Relaxed structures: P63/mmc InGaO3(0001) on Fd-3m MgAl2O4(111)

6 cells of InGaO3(0001) on 2 of MgAl2O4(111), with [01-10] along [1-10]; the film is strained by −0.9% and −0.9% in the plane and +0.9% along its normal. The learned potential PET-MAD placed the film on the substrate, for up to three pairs of terminations. DFT then relaxed up to 6 Å on each side of the interface, with the rest of the substrate held and the rest of the film rigid, and the same atoms of each slab alone.

The strained slab of P63/mmc InGaO3(0001) alone (18 Ga, 18 In and 54 O atoms), relaxed in r2SCAN+rVV10:
90
Lattice="-2.8502 4.9368 0 -8.5507 -4.9368 0 0 0 33.6" pbc="T T F"
O -6.253 -2.56 7.151
O -3.402 -0.914 7.151
O -0.552 0.732 7.151
Ga -7.642 -3.445 7.864
Ga -4.792 -1.799 7.864
Ga -1.941 -0.154 7.864
O -7.386 -3.885 9.612
O -4.536 -2.24 9.612
O -1.685 -0.594 9.612
O -7.327 -0.697 9.675
O -4.476 0.949 9.676
O -1.626 2.595 9.676
In -9.235 -0.681 10.645
In -6.386 0.964 10.645
In -3.535 2.61 10.645
In -6.423 -2.261 10.83
In -3.573 -0.615 10.83
In -0.723 1.03 10.83
O -8.308 -2.289 11.842
O -5.457 -0.643 11.842
O -8.31 1.008 11.76
O -2.607 1.003 11.842
O -5.46 2.652 11.76
O -2.609 4.298 11.76
Ga -8.31 -2.283 13.765
O -6.409 -2.283 13.766
O -9.26 -0.637 13.766
Ga -5.459 -0.637 13.765
O -3.559 -0.637 13.766
Ga -8.31 1.008 13.765
O -6.409 1.008 13.766
Ga -2.609 1.008 13.765
O -0.709 1.008 13.766
Ga -5.46 2.654 13.765
O -3.559 2.654 13.766
Ga -2.609 4.3 13.765
O -8.31 -2.281 15.73
O -5.459 -0.635 15.73
O -8.31 1.01 15.73
O -2.609 1.01 15.73
O -5.459 2.656 15.73
O -2.609 4.301 15.73
In -6.409 -2.282 16.799
In -9.259 -0.636 16.799
In -3.558 -0.636 16.799
In -6.409 1.01 16.799
In -0.708 1.01 16.799
In -3.558 2.655 16.799
O -7.359 -3.928 17.868
O -4.508 -2.283 17.868
O -7.359 -0.637 17.868
O -1.658 -0.637 17.868
O -4.508 1.008 17.868
O -1.658 2.654 17.868
Ga -7.358 -3.928 19.834
O -6.407 -2.283 19.834
Ga -4.508 -2.282 19.834
O -9.258 -0.637 19.834
Ga -7.358 -0.636 19.834
O -3.557 -0.637 19.834
Ga -1.658 -0.636 19.834
O -6.407 1.008 19.834
Ga -4.508 1.009 19.834
O -0.707 1.008 19.834
O -3.557 2.654 19.834
Ga -1.658 2.655 19.834
O -7.354 -3.937 21.839
O -4.503 -2.292 21.839
O -7.361 -0.633 21.759
O -1.653 -0.646 21.839
O -4.51 1.012 21.759
O -1.66 2.658 21.759
In -9.241 -0.667 22.777
In -6.39 0.978 22.777
In -3.54 2.624 22.777
In -6.429 -2.245 22.947
In -3.579 -0.599 22.947
In -0.729 1.046 22.947
O -8.334 -2.235 23.914
O -5.484 -0.59 23.914
O -2.634 1.056 23.914
O -8.28 0.961 23.988
O -5.43 2.607 23.988
O -2.58 4.253 23.988
Ga -8.066 0.589 25.759
Ga -5.216 2.234 25.759
Ga -2.365 3.88 25.759
O -9.45 -0.304 26.477
O -6.6 1.341 26.477
O -3.75 2.987 26.477
